Relaxed structures from a DFT study of interstitial H in amorphous In-Ga-Zn oxide (In:Ga:Zn = 2:1:2)

They can include metastable forms and reference structures, such as a clean host or a free molecule. Learned potentials proposed many of the starting structures, and made any amorphous part.

A periodic cell (Ga14HIn28O91Zn28, charge -1), relaxed in HSE06:
162
Lattice="12.817 0 0 0 12.817 0 0 0 12.817" pbc="T T T"
O 9.502 4.104 0.017
Zn 8.233 7.949 0.013
Ga 3.205 7.467 0.123
In 3.524 1.832 0.213
O 2.131 5.956 0.181
O 2.331 9.025 0.177
Ga 0.756 12.775 0.157
O 5.944 8.932 0.381
O 6.992 11.839 0.615
O 8.816 9.627 0.685
Zn 10.777 11.068 0.695
O 2.311 3.374 0.942
O 11.958 9.517 0.853
O 7.563 6.33 1.007
O 12.008 12.568 1.012
Zn 10.915 7.864 1.083
O 2.198 0.507 1.17
O 12.172 2.908 1.161
Zn 10.886 4.473 1.32
O 4.17 11.121 1.317
O 9.134 1.464 1.372
O 5.271 1.867 1.374
O 11.978 6.134 1.4
Ga 5.874 10.483 1.366
Zn 5.868 7.242 1.497
Zn 11.12 1.302 1.609
Zn 2.99 5.111 1.81
O 3.93 7.123 1.821
Zn 8.277 12.517 1.951
Ga 0.961 3.067 2.078
Ga 2.918 12.015 2.266
Zn 0.128 9.668 2.499
O 9.752 11.269 2.494
O 1.333 11.176 2.634
Ga 5.539 3.005 2.747
O 9.869 8.027 2.675
Ga 8.865 9.6 2.692
O 7.024 10.128 2.749
O 4.464 4.508 2.88
In 8.092 5.637 2.873
O 7.223 3.689 3.039
O 9.872 4.234 2.991
O 1.277 4.745 3.049
O 1.148 8.183 3.12
In 0.173 6.454 3.186
Zn 3.081 8.3 3.318
In 8.796 2.299 3.38
O 6.404 7.085 3.422
O 7.729 0.441 3.632
O 10.699 1.211 3.553
O 1.248 2.093 3.611
O 4.259 9.691 3.974
O 3.024 12.563 4.03
O 12.12 10.368 4.23
In 10.741 12.005 4.179
In 4.895 5.9 4.345
O 5.286 2.192 4.392
In 6.281 9.116 4.371
Ga 0.986 11.654 4.364
Zn 12.321 1.734 4.479
Zn 10.142 7.695 4.565
O 8.693 9.284 4.668
In 3.361 1.653 4.834
Zn 1.135 3.883 4.806
O 8.92 6.136 4.777
O 11.769 6.146 4.796
O 3.296 7.019 4.84
In 10.306 4.521 5.036
Ga 7.496 12.302 5.175
O 12.582 12.783 5.163
O 8.776 2.97 5.449
O 12.146 3.386 5.42
Zn 6.66 3.172 5.523
In 3.837 11.094 5.488
O 6.159 11.051 5.533
O 6.311 5.17 5.641
O 2.669 3.342 5.725
O 1.713 10.693 5.721
O 9.298 11.923 5.675
Zn 7.569 6.746 5.984
O 6.232 8.113 6.144
In 12.787 9.54 6.112
O 10.97 8.278 6.277
O 3.841 0.288 6.486
O 7.314 0.752 6.505
In 9.601 9.961 6.484
O 0.961 7.839 6.698
In 3.075 7.676 6.802
In 12.194 6.476 6.88
In 9.073 1.583 7.135
O 11.094 1.601 7.189
O 10.706 4.789 7.157
O 3.882 9.686 7.154
O 11.479 10.806 7.234
Zn 12.097 12.708 7.175
O 5.763 3.074 7.277
Ga 11.963 3.277 7.376
O 0.62 4.646 7.4
O 3.89 5.833 7.387
In 5.543 0.979 7.503
In 6.037 9.741 7.473
In 2.686 4.156 7.626
In 5.89 5.165 7.708
O 7.835 6.243 7.926
O 8.162 9.877 7.934
Zn 2.563 0.667 7.988
O 0.732 0.388 8.25
O 5.894 11.675 8.404
O 3.223 2.401 8.53
O 8.479 2.877 8.644
In 9.161 4.768 8.559
O 12.42 6.548 9.033
O 2.78 7.899 8.991
O 6.019 8.354 9.036
In 2.991 9.994 9.095
Zn 11.508 10.159 9.142
O 8.887 0.137 9.318
O 12.201 3.33 9.253
In 8.137 8.153 9.331
O 0.801 9.96 9.344
Zn 7.698 11.39 9.29
O 10.24 8.698 9.429
O 2.986 12.083 9.379
O 5.764 1.342 9.542
Ga 0.394 4.891 9.464
O 5.293 4.98 9.637
Zn 0.93 7.961 9.561
O 2.238 4.994 9.691
Zn 3.804 6.324 9.791
Zn 7.687 1.642 9.937
In 4.678 3.05 9.86
O 11.592 11.851 10.085
In 0.859 12.203 10.052
O 9.792 5.528 10.265
In 4.982 12.2 10.284
In 10.996 7.181 10.574
O 7.586 9.965 10.738
Ga 10.172 12.808 10.662
O 4.291 10.191 10.813
H 6.79 12.225 10.929
O 7.548 7.223 11.14
In 5.741 8.562 11.087
In 12.195 2.675 11.282
O 10.393 1.692 11.441
O 0.196 4.582 11.425
O 0.074 7.757 11.389
O 0.681 1.093 11.491
O 4.276 7.146 11.51
O 3.758 3.266 11.607
Zn 2.28 4.43 11.729
O 7.451 1.967 11.811
Zn 8.693 5.636 11.941
O 4.456 0.273 12.047
O 1.319 11.297 11.98
O 9.596 11.865 12.135
Ga 8.108 10.826 12.245
Zn 0.575 9.43 12.323
O 10.051 7.134 12.4
Zn 3.241 10.647 12.419
Ga 9.018 2.388 12.58
Zn 0.255 6.205 12.61
Zn 6.215 0.8 12.756

A periodic cell (Ga14HIn28O91Zn28, charge -1), relaxed in r2SCAN:
162
Lattice="12.817 0 0 0 12.817 0 0 0 12.817" pbc="T T T"
O 2.247 5.956 0.116
Ga 3.242 7.548 0.127
Zn 8.364 7.906 0.111
O 2.444 9.16 0.111
Ga 0.707 12.78 0.1
In 3.768 1.745 0.449
O 5.88 8.996 0.397
Zn 10.687 10.972 0.614
O 7.056 11.804 0.589
H 5.686 1.82 0.741
O 8.865 9.639 0.731
O 7.627 6.221 0.819
O 11.959 9.474 0.847
O 2.393 3.37 0.896
O 11.924 12.499 0.884
O 2.177 0.462 1.097
O 12.209 2.805 1.119
Zn 11.039 7.785 1.169
O 9.125 1.377 1.372
Zn 10.99 4.386 1.365
O 12.058 6.056 1.432
Zn 5.868 7.312 1.43
Ga 5.865 10.544 1.388
O 4.172 11.206 1.365
Zn 11.126 1.198 1.662
Zn 3.057 5.12 1.825
O 3.947 7.137 1.822
Ga 1.036 2.982 2.015
Zn 8.229 12.427 2.01
Ga 2.825 11.996 2.283
O 9.782 11.261 2.535
O 4.203 1.755 2.648
Zn 0.015 9.648 2.57
O 1.218 11.152 2.623
O 9.875 7.984 2.678
Ga 8.893 9.588 2.7
O 7.06 10.176 2.747
In 8.041 5.578 2.833
O 9.816 4.183 2.907
O 1.182 8.16 2.9
O 7.149 3.6 2.985
O 4.478 4.595 3.025
O 1.329 4.671 3.026
Ga 5.416 3.011 3.227
In 0.283 6.42 3.247
O 6.479 7.083 3.302
Zn 3.07 8.361 3.265
In 8.745 2.233 3.376
O 10.674 1.177 3.581
O 1.168 2.01 3.556
O 7.615 0.429 3.653
O 4.281 9.68 3.96
O 2.857 12.409 4.088
O 12.101 10.256 4.338
In 10.76 11.949 4.253
In 4.908 6.048 4.417
In 6.318 9.15 4.358
Ga 1.008 11.574 4.418
Zn 12.292 1.697 4.542
In 3.321 1.601 4.589
Zn 10.211 7.661 4.568
O 8.95 6.087 4.713
O 8.68 9.221 4.681
Zn 1.133 3.796 4.762
O 11.754 6.139 4.775
O 3.197 7.056 4.774
O 5.379 2.413 5.028
In 10.335 4.475 4.996
Ga 7.417 12.334 5.244
O 12.59 12.733 5.187
O 12.144 3.39 5.425
O 8.836 2.935 5.456
O 6.16 10.998 5.53
In 3.871 11.066 5.53
Zn 6.94 3.441 5.745
O 6.345 5.295 5.674
O 9.235 11.944 5.71
O 2.538 3.12 5.776
O 1.714 10.624 5.817
Zn 7.663 6.796 5.907
O 6.18 8.024 6.088
In 12.808 9.515 6.35
O 3.885 0.29 6.368
O 10.923 8.229 6.358
In 9.579 9.948 6.487
O 7.264 0.722 6.641
O 0.906 7.669 6.611
In 2.989 7.594 6.783
In 12.114 6.404 6.924
O 11.128 1.567 7.121
O 3.844 9.559 7.144
In 9.11 1.447 7.174
In 5.415 1.496 7.237
O 10.674 4.768 7.179
O 3.877 5.747 7.209
O 11.405 10.871 7.211
Zn 12.148 12.709 7.22
Ga 11.942 3.224 7.452
O 0.591 4.547 7.51
In 5.98 9.561 7.519
In 2.68 4.093 7.614
Zn 2.587 0.68 7.747
O 6.308 3.387 7.656
In 5.885 5.473 7.804
O 7.926 6.312 7.837
O 8.137 9.786 7.962
O 0.759 0.755 8.152
O 3.604 2.358 8.311
O 5.787 11.487 8.284
In 9.124 4.758 8.6
O 8.864 2.791 8.791
O 0.665 9.69 8.839
O 2.751 7.775 9.009
In 2.791 9.965 8.975
Zn 7.623 11.475 8.992
O 8.927 0.075 9.145
O 12.331 6.441 9.125
O 6.098 8.121 9.086
Zn 11.545 10.182 9.12
O 2.837 12.089 9.193
In 8.258 8.01 9.267
O 5.831 1.231 9.42
O 12.008 3.367 9.373
Ga 0.392 4.8 9.541
Zn 0.895 7.842 9.546
O 10.308 8.745 9.453
O 2.264 4.849 9.715
O 5.239 5.071 9.724
Zn 7.719 1.616 9.791
In 4.864 3.05 9.893
O 11.722 11.961 9.851
Zn 3.732 6.312 9.98
In 0.905 12.594 10.008
In 4.909 12.143 10.056
O 9.208 6.021 10.236
Ga 10.188 12.672 10.526
In 11.01 7.244 10.642
O 4.083 10.178 10.648
O 6.817 11.135 10.785
In 5.652 8.824 11.042
O 7.822 8.713 11.238
O 10.396 1.452 11.448
O 0.124 7.792 11.416
O 0.644 1.232 11.528
In 12.016 2.75 11.467
O 0.221 4.585 11.497
O 3.801 3.019 11.594
O 4.408 7.213 11.571
O 7.496 1.794 11.681
Zn 2.331 4.24 11.803
O 1.275 11.351 11.824
O 9.64 11.485 11.813
O 4.399 0.008 11.948
Ga 8.04 10.597 12.072
Zn 8.906 5.465 12.158
Zn 3.285 10.905 12.35
Zn 0.643 9.478 12.395
Ga 9.04 2.173 12.526
O 10.128 7.007 12.49
Zn 6.23 0.569 12.564
O 9.842 3.857 12.608
Zn 0.36 6.214 12.64

A periodic cell (Ga14HIn28O91Zn28, charge -1), relaxed in HSE06:
162
Lattice="12.817 0 0 0 12.817 0 0 0 12.817" pbc="T T T"
O 2.222 5.917 0.134
Ga 3.223 7.492 0.138
Zn 8.321 7.952 0.095
O 2.426 9.094 0.091
Ga 0.733 12.771 0.102
In 3.794 1.738 0.449
O 5.869 8.966 0.402
Zn 10.703 10.985 0.615
O 7.044 11.806 0.619
H 5.688 1.855 0.73
O 8.852 9.67 0.716
O 7.599 6.254 0.831
O 11.966 9.47 0.825
O 2.4 3.34 0.916
O 11.954 12.504 0.897
O 2.198 0.471 1.095
O 12.216 2.804 1.121
Zn 11.003 7.802 1.131
Zn 10.972 4.36 1.345
O 9.129 1.401 1.365
O 12.019 6.06 1.406
Ga 5.87 10.528 1.375
O 4.166 11.165 1.376
Zn 5.842 7.298 1.464
Zn 11.128 1.204 1.642
Zn 3.044 5.082 1.841
O 3.915 7.119 1.845
Ga 1.031 2.967 2.019
Zn 8.231 12.457 2.01
Ga 2.856 12.022 2.282
Zn 0.061 9.668 2.516
O 9.762 11.272 2.52
O 9.846 7.991 2.647
O 1.251 11.173 2.622
O 4.207 1.744 2.665
Ga 8.881 9.6 2.686
O 7.041 10.131 2.738
In 8.027 5.576 2.823
O 9.811 4.196 2.915
O 7.151 3.602 3.002
O 4.48 4.583 3.036
O 1.302 4.675 3.015
O 1.137 8.163 3.032
Ga 5.42 3 3.224
In 0.236 6.403 3.198
O 6.462 7.066 3.327
Zn 3.051 8.342 3.316
In 8.76 2.247 3.374
O 10.67 1.177 3.567
O 1.155 2.015 3.57
O 7.648 0.446 3.671
O 4.27 9.669 4.004
O 2.875 12.431 4.093
O 12.037 10.259 4.243
In 10.742 11.958 4.222
In 4.895 6.047 4.405
In 6.31 9.175 4.376
Ga 1.048 11.64 4.394
Zn 12.273 1.694 4.544
Zn 10.162 7.659 4.533
In 3.349 1.609 4.614
O 8.925 6.081 4.702
O 8.68 9.228 4.671
Zn 1.125 3.791 4.752
O 11.77 6.139 4.776
O 3.206 7.047 4.837
O 5.391 2.394 5.022
In 10.332 4.501 4.988
O 12.573 12.716 5.163
Ga 7.443 12.343 5.254
O 12.127 3.398 5.416
O 8.852 2.955 5.45
O 6.162 11.028 5.521
In 3.866 11.064 5.547
O 2.559 3.153 5.749
Zn 6.942 3.448 5.716
O 6.302 5.3 5.682
O 1.694 10.599 5.747
O 9.255 11.91 5.695
Zn 7.631 6.788 5.905
O 6.198 8.068 6.098
In 12.751 9.485 6.098
O 10.911 8.215 6.301
O 3.894 0.287 6.385
In 9.584 9.937 6.475
O 7.301 0.728 6.653
O 0.882 7.767 6.745
In 2.977 7.611 6.823
In 12.123 6.428 6.92
O 11.14 1.573 7.115
In 5.436 1.486 7.234
In 9.121 1.505 7.195
O 10.673 4.799 7.174
O 3.838 9.57 7.17
O 11.468 10.792 7.178
Zn 12.147 12.682 7.212
O 3.861 5.771 7.29
Ga 11.931 3.253 7.413
O 0.595 4.58 7.471
In 5.986 9.569 7.534
O 6.325 3.365 7.615
In 2.675 4.097 7.594
Zn 2.627 0.649 7.829
In 5.876 5.418 7.801
O 7.891 6.314 7.838
O 8.154 9.799 7.956
O 0.791 0.588 8.18
O 3.601 2.373 8.29
O 5.801 11.471 8.304
In 9.116 4.8 8.582
O 8.86 2.845 8.79
O 2.748 7.787 9.032
In 2.864 9.95 9.044
Zn 7.652 11.516 8.965
O 8.945 0.136 9.128
O 12.337 6.449 9.122
O 6.107 8.141 9.101
Zn 11.58 10.158 9.092
O 12.056 3.354 9.319
In 8.252 8.038 9.264
O 0.755 9.838 9.265
O 2.913 12.06 9.253
O 5.823 1.25 9.408
O 10.31 8.727 9.425
Ga 0.399 4.809 9.515
Zn 0.889 7.88 9.579
O 2.258 4.829 9.695
O 5.249 5.023 9.717
Zn 7.716 1.644 9.792
O 11.671 11.953 9.82
In 4.819 3.024 9.901
Zn 3.725 6.268 9.949
In 0.9 12.382 10.002
In 4.96 12.139 10.09
O 9.187 6.05 10.215
Ga 10.18 12.699 10.523
In 10.991 7.242 10.627
O 4.17 10.16 10.7
O 6.918 11.366 10.796
In 5.632 8.721 11.072
O 7.782 8.796 11.216
O 10.405 1.493 11.438
In 12.095 2.663 11.359
O 0.083 7.729 11.436
O 0.653 1.132 11.467
O 0.223 4.522 11.47
O 3.776 3.002 11.596
O 4.385 7.14 11.581
O 7.508 1.828 11.68
Zn 2.311 4.211 11.818
O 9.658 11.532 11.834
O 1.302 11.321 11.882
O 4.43 0.021 11.963
Ga 8.05 10.658 12.066
Zn 8.863 5.499 12.152
Zn 0.634 9.445 12.338
Zn 3.287 10.847 12.374
Zn 6.265 0.563 12.528
Ga 9.046 2.21 12.524
O 10.073 7.049 12.455
O 9.761 3.904 12.647
Zn 0.338 6.154 12.624

A periodic cell (Ga14HIn28O91Zn28, charge -1), relaxed in r2SCAN:
162
Lattice="12.817 0 0 0 12.817 0 0 0 12.817" pbc="T T T"
Ga 0.557 12.674 0.035
Zn 8.457 7.848 0.096
O 2.416 8.939 0.07
O 2.27 5.965 0.218
Ga 3.385 7.426 0.205
O 5.725 9.1 0.404
H 4.834 2.678 0.526
Zn 10.584 10.821 0.625
O 6.902 11.874 0.626
O 2.184 3.433 0.803
O 8.794 9.615 0.782
O 11.89 9.335 0.916
O 11.81 12.338 0.861
O 7.566 6.352 0.994
O 12.203 2.603 1.053
O 1.807 0.57 1.201
O 5.277 2.08 1.194
O 4.064 11.409 1.161
Zn 11.011 7.596 1.259
O 9.07 1.359 1.402
Zn 11.091 4.309 1.38
Zn 5.979 7.464 1.534
Ga 5.722 10.606 1.467
Zn 11.042 1.08 1.59
O 12.166 5.981 1.557
Ga 1.177 2.282 1.688
Zn 2.81 4.91 1.893
O 4.069 7.288 1.925
Zn 8.193 12.394 2.001
Ga 2.737 12.115 2.199
O 4.575 4.625 2.62
Zn 12.803 9.638 2.589
O 1.262 11.109 2.639
O 9.739 11.216 2.557
Ga 5.562 3.098 2.68
O 9.756 7.844 2.711
Ga 8.843 9.541 2.745
O 6.998 10.182 2.76
In 8.206 5.72 2.899
O 9.926 4.199 2.954
O 1.191 8.232 3.033
O 7.258 3.72 3.098
Zn 3.078 8.446 3.294
In 8.816 2.258 3.381
In 0.35 6.454 3.384
O 6.536 7.159 3.418
O 10.743 1.187 3.543
O 1.327 2.165 3.532
O 7.678 0.431 3.65
O 1.818 5.093 3.562
O 4.322 9.852 3.791
O 2.954 12.532 3.984
In 4.857 6.002 4.114
O 5.204 2.225 4.249
In 10.766 11.968 4.219
Zn 12.392 1.753 4.438
In 6.281 9.135 4.395
O 12.133 10.299 4.366
Ga 0.964 11.541 4.408
Zn 10.167 7.636 4.657
O 8.715 9.23 4.685
In 3.318 1.617 4.758
Zn 1.234 3.833 4.818
O 11.73 6.15 4.835
O 8.934 6.06 4.869
O 3.505 7.28 4.87
In 10.357 4.448 5.051
O 12.62 12.792 5.137
Ga 7.481 12.279 5.193
Zn 6.649 3.255 5.342
O 8.77 2.946 5.441
O 12.217 3.371 5.46
In 3.866 11.069 5.465
O 6.129 5.2 5.564
O 6.162 11.011 5.562
O 9.277 11.898 5.681
O 1.749 10.674 5.805
Zn 7.473 6.656 5.95
O 2.434 2.948 6.02
O 6.255 8.109 6.166
O 3.859 0.243 6.417
O 10.97 8.251 6.408
In 0.045 9.515 6.423
In 9.601 9.946 6.507
O 7.308 0.664 6.571
O 0.989 7.654 6.574
In 3.076 7.54 6.849
In 12.184 6.396 6.946
O 5.736 3.013 7.048
Zn 12.067 12.73 7.141
In 9.036 1.573 7.153
O 11.059 1.59 7.169
O 10.729 4.742 7.204
O 3.869 9.585 7.159
O 11.422 10.878 7.24
In 5.501 1.01 7.491
Ga 11.998 3.189 7.479
In 6.01 9.643 7.538
O 0.643 4.508 7.637
O 3.763 5.673 7.579
In 5.802 4.979 7.693
Zn 2.534 0.62 7.792
In 2.677 3.89 7.861
O 7.684 6.11 7.867
O 8.165 9.845 8.018
O 0.692 0.66 8.129
O 5.774 11.622 8.313
In 9.156 4.805 8.564
O 8.498 2.915 8.674
O 3.353 2.164 8.768
O 0.656 9.67 8.793
In 2.788 9.96 8.965
O 12.365 6.458 9.109
O 2.766 7.79 9.081
O 6.111 8.242 9.137
Zn 11.5 10.144 9.142
Zn 7.652 11.502 9.07
O 8.896 0.138 9.24
In 8.246 8.008 9.308
O 2.808 12.04 9.257
O 11.99 3.298 9.399
O 5.948 1.223 9.492
O 10.303 8.712 9.542
Ga 0.314 4.784 9.643
Zn 0.894 7.848 9.593
O 5.186 4.703 9.669
Zn 3.712 6.173 9.766
Zn 7.772 1.685 9.964
O 2.192 4.742 10.013
O 11.67 11.857 10.003
In 0.837 12.532 9.982
O 9.253 6.104 10.138
In 4.913 12.089 10.191
In 4.549 2.466 10.446
Ga 10.146 12.648 10.613
In 11.032 7.154 10.693
O 4.045 10.159 10.718
O 6.741 11.05 10.799
In 5.649 8.818 11.083
O 7.803 8.694 11.305
O 0.117 7.747 11.438
O 0.501 1.14 11.492
O 10.284 1.474 11.466
In 11.944 2.752 11.519
O 12.6 4.752 11.495
O 4.435 0.646 11.637
In 6.06 5.133 11.588
O 4.579 6.952 11.581
O 7.377 1.91 11.832
Zn 2.582 4.297 11.94
O 1.244 11.239 11.882
O 9.514 11.482 11.88
Zn 8.722 5.361 12.05
O 4.494 3.749 12.064
Ga 7.927 10.586 12.153
Zn 3.133 10.647 12.394
O 10.107 6.838 12.538
Zn 0.582 9.351 12.474
Ga 8.976 2.229 12.597
O 9.82 3.872 12.688
Zn 0.393 6.155 12.692
Zn 6.028 0.729 12.751

A periodic cell (Ga14HIn28O91Zn28, charge -1), relaxed in HSE06:
162
Lattice="12.817 0 0 0 12.817 0 0 0 12.817" pbc="T T T"
Ga 0.586 12.671 0.047
Zn 8.427 7.867 0.131
O 2.396 8.901 0.083
O 2.262 5.946 0.218
Ga 3.374 7.403 0.215
O 5.725 9.091 0.416
H 4.865 2.716 0.5
Zn 10.602 10.842 0.634
O 6.912 11.895 0.626
O 2.198 3.414 0.8
O 8.78 9.638 0.784
O 11.899 9.341 0.882
O 11.846 12.348 0.89
O 12.219 2.603 1.025
O 7.542 6.377 1.04
O 1.826 0.587 1.21
O 5.312 2.131 1.17
Zn 10.989 7.618 1.215
O 4.085 11.395 1.193
Zn 11.062 4.297 1.346
O 9.074 1.391 1.394
Ga 5.757 10.618 1.439
O 12.129 5.989 1.531
Zn 11.046 1.099 1.561
Zn 5.945 7.473 1.578
Ga 1.175 2.29 1.695
Zn 2.801 4.894 1.893
O 4.028 7.297 1.949
Zn 8.203 12.432 1.993
Ga 2.765 12.141 2.196
Zn 0.03 9.659 2.522
O 9.726 11.24 2.544
O 1.305 11.114 2.614
Ga 5.532 3.102 2.688
O 4.556 4.633 2.653
O 9.775 7.898 2.692
Ga 8.839 9.568 2.743
O 6.981 10.176 2.759
In 8.149 5.68 2.904
O 9.908 4.204 2.956
O 7.234 3.698 3.141
O 1.117 8.254 3.215
In 0.296 6.44 3.34
In 8.832 2.266 3.379
Zn 3.038 8.43 3.356
O 10.746 1.198 3.524
O 1.309 2.167 3.536
O 1.746 5.085 3.515
O 6.495 7.154 3.457
O 7.71 0.443 3.667
O 4.293 9.819 3.885
O 2.917 12.549 4.002
In 4.815 6.018 4.134
O 5.168 2.197 4.228
In 10.769 11.995 4.18
O 12.103 10.336 4.262
Zn 12.378 1.761 4.443
In 6.279 9.159 4.406
Ga 1.021 11.613 4.363
Zn 10.114 7.626 4.615
O 8.689 9.242 4.675
In 3.313 1.611 4.812
Zn 1.224 3.834 4.805
O 8.9 6.053 4.842
O 11.741 6.144 4.848
O 3.418 7.22 4.915
In 10.35 4.471 5.04
O 12.623 12.788 5.109
Ga 7.524 12.27 5.196
Zn 6.641 3.256 5.305
O 8.8 2.953 5.434
O 12.194 3.384 5.455
In 3.848 11.058 5.508
O 6.072 5.181 5.553
O 6.176 11.034 5.561
O 1.728 10.639 5.73
O 9.32 11.864 5.654
Zn 7.416 6.635 5.933
O 2.431 2.976 6.017
In 12.791 9.478 6.111
O 6.246 8.132 6.165
O 10.944 8.24 6.33
O 3.864 0.232 6.444
In 9.61 9.937 6.488
O 7.386 0.63 6.597
O 0.938 7.763 6.744
In 3.042 7.556 6.882
O 5.777 2.961 7.021
In 12.175 6.413 6.957
Zn 12.097 12.695 7.128
In 9.073 1.616 7.15
O 11.092 1.582 7.163
O 10.707 4.765 7.204
O 3.869 9.587 7.191
O 11.499 10.79 7.194
In 5.558 0.957 7.46
Ga 11.977 3.224 7.452
In 6.026 9.646 7.54
O 0.621 4.565 7.6
O 3.739 5.672 7.57
In 5.76 4.924 7.668
O 7.608 6.053 7.826
Zn 2.577 0.604 7.908
In 2.631 3.917 7.859
O 8.19 9.848 7.999
O 0.736 0.438 8.173
O 5.806 11.61 8.316
In 9.105 4.836 8.528
O 8.545 2.928 8.677
O 3.304 2.219 8.782
In 2.863 9.943 9.035
O 12.36 6.475 9.121
O 2.761 7.789 9.086
Zn 11.544 10.131 9.104
Zn 7.685 11.508 9.057
O 6.152 8.279 9.154
O 8.901 0.16 9.26
In 8.263 8.061 9.334
O 0.76 9.852 9.269
O 2.914 12.019 9.318
O 12.066 3.272 9.356
O 5.93 1.232 9.458
O 10.315 8.717 9.514
O 5.169 4.702 9.643
Ga 0.305 4.801 9.638
Zn 0.889 7.889 9.631
Zn 3.7 6.159 9.752
Zn 7.757 1.693 9.937
O 2.173 4.763 10.002
O 11.611 11.839 9.99
In 0.84 12.266 9.992
O 9.233 6.151 10.076
In 4.96 12.076 10.209
In 4.526 2.438 10.429
Ga 10.144 12.673 10.627
In 11.007 7.171 10.678
O 4.109 10.142 10.774
O 6.79 11.085 10.796
In 5.672 8.783 11.109
O 7.81 8.719 11.319
O 0.533 1.027 11.43
In 12.057 2.657 11.443
O 10.325 1.503 11.479
O 12.62 4.668 11.489
In 6.047 5.122 11.543
O 0.081 7.688 11.465
O 4.483 0.648 11.628
O 4.574 6.947 11.593
O 7.41 1.921 11.809
Zn 2.586 4.29 11.935
O 1.272 11.213 11.95
O 9.521 11.534 11.922
O 4.494 3.738 12.022
Zn 8.678 5.388 12.035
Ga 7.952 10.615 12.154
Zn 0.576 9.336 12.408
Zn 3.153 10.595 12.437
O 10.064 6.863 12.501
Ga 8.996 2.26 12.583
Zn 6.064 0.767 12.74
O 9.739 3.923 12.725
Zn 0.379 6.101 12.675

A periodic cell (Ga14In28O91Zn28), relaxed in r2SCAN:
161
Lattice="12.817 0 0 0 12.817 0 0 0 12.817" pbc="T T T"
Ga 0.534 12.667 0.035
Zn 5.837 0.918 0.167
O 2.262 8.993 0.191
O 2.179 5.982 0.282
Ga 3.226 7.487 0.282
O 5.723 9.097 0.373
O 7.333 6.003 0.559
O 8.619 9.507 0.627
O 2.156 3.433 0.707
Zn 10.573 10.84 0.679
O 6.79 11.878 0.741
O 11.835 12.313 0.946
O 12.218 2.555 1.039
O 11.812 9.312 0.978
O 4.003 11.37 1.121
O 1.812 0.559 1.169
Zn 10.934 7.577 1.277
O 9.054 1.309 1.434
Zn 11.172 4.215 1.471
Zn 5.918 7.5 1.479
Ga 5.61 10.554 1.542
Zn 11.027 1.062 1.62
Ga 1.205 2.261 1.642
O 12.13 5.973 1.564
O 5.197 1.502 1.79
Zn 2.799 4.825 1.874
O 4.019 7.322 1.945
Zn 8.093 12.443 2.074
Ga 2.786 12.174 2.215
O 4.605 4.579 2.464
O 9.386 7.576 2.456
O 9.593 11.134 2.469
Zn 0.046 9.654 2.562
Ga 5.549 2.991 2.66
Ga 8.721 9.411 2.668
O 1.316 11.13 2.67
In 8.187 5.664 2.781
O 6.899 9.961 2.801
O 7.26 3.715 2.974
O 9.939 4.139 2.96
O 1.179 8.225 3.107
In 0.396 6.406 3.35
O 6.523 7.021 3.253
Zn 3.039 8.501 3.261
In 8.765 2.253 3.398
O 1.293 2.223 3.49
O 10.676 1.13 3.563
O 4.218 10.003 3.639
O 7.634 0.442 3.73
O 1.979 5.164 3.66
In 4.829 5.858 4.026
O 3.001 12.627 3.99
In 10.653 11.874 4.169
In 5.91 8.959 4.341
O 12.12 10.302 4.332
Zn 12.358 1.731 4.391
O 5.163 2.595 4.449
Ga 0.881 11.537 4.404
O 9.177 9.199 4.523
Zn 10.215 7.558 4.612
In 3.389 1.669 4.787
Zn 1.255 3.814 4.803
O 8.956 6.013 4.791
O 11.725 6.17 4.766
O 3.957 7.524 4.861
In 10.359 4.425 5.034
O 12.545 12.785 5.116
Ga 7.403 12.273 5.248
O 12.226 3.362 5.425
In 3.816 11.177 5.437
O 8.728 2.963 5.463
Zn 6.683 3.345 5.462
O 6.053 11.012 5.525
O 6.132 5.301 5.587
O 9.196 11.843 5.678
O 1.72 10.721 5.804
Zn 7.565 6.661 5.885
O 2.38 2.901 6.073
O 6.645 8.285 6.09
O 1.046 7.641 6.437
In 0.045 9.508 6.437
O 3.882 0.323 6.482
O 11.037 8.206 6.496
In 9.6 9.882 6.475
O 7.247 0.667 6.625
In 3.1 7.58 6.779
In 12.229 6.389 6.903
In 9.012 1.546 7.146
O 3.875 9.632 7.07
Zn 12.047 12.725 7.091
O 11.036 1.589 7.154
O 5.869 3.153 7.241
O 10.756 4.73 7.166
O 11.381 10.865 7.235
Ga 12.011 3.178 7.448
In 6.027 9.773 7.427
O 3.743 5.701 7.521
In 5.483 1.15 7.588
O 0.647 4.532 7.61
In 5.819 5.157 7.712
Zn 2.517 0.693 7.845
In 2.68 3.917 7.867
O 7.815 6.171 7.855
O 8.178 9.847 8.001
O 0.662 0.615 8.139
O 5.815 11.651 8.415
In 9.194 4.715 8.526
O 8.532 2.839 8.716
O 3.434 2.236 8.829
O 0.614 9.698 8.757
In 2.792 10.005 8.892
O 2.735 7.857 9.009
O 5.97 8.395 8.997
O 12.383 6.489 9.065
Zn 11.357 10.087 9.1
Zn 7.684 11.415 9.132
In 8.065 7.911 9.177
O 8.844 0.09 9.346
O 2.796 12.067 9.264
O 12.04 3.281 9.367
O 5.933 1.229 9.597
Ga 0.308 4.804 9.618
Zn 0.88 7.898 9.585
O 10.086 8.677 9.605
O 5.396 5.253 9.716
Zn 3.683 6.291 9.722
Zn 7.769 1.669 10.043
O 2.196 4.819 9.996
In 0.757 12.437 9.963
O 11.588 11.739 10.072
O 9.398 5.772 10.227
In 4.891 12.089 10.232
In 4.562 2.435 10.621
In 11.001 7.125 10.607
O 3.985 10.189 10.727
Ga 10.13 12.644 10.671
O 6.844 10.713 10.862
In 5.589 8.842 11.023
O 7.259 7.453 11.127
O 0.063 7.764 11.408
O 0.425 1.083 11.459
O 10.241 1.506 11.45
In 11.936 2.744 11.491
O 12.529 4.774 11.455
O 4.368 7.095 11.635
O 4.396 0.614 11.701
In 5.938 5.612 11.693
O 7.301 1.974 11.915
Zn 2.627 4.402 11.92
O 1.162 11.218 11.856
O 4.583 3.981 11.961
Zn 9.096 5.332 12.106
O 9.461 11.638 12.061
Zn 0.456 9.372 12.447
Zn 3.041 10.638 12.393
Ga 7.847 10.848 12.383
O 10.081 6.978 12.483
Ga 8.94 2.179 12.646
Zn 0.321 6.157 12.663
Zn 8.288 7.789 12.726
O 9.858 3.782 12.81
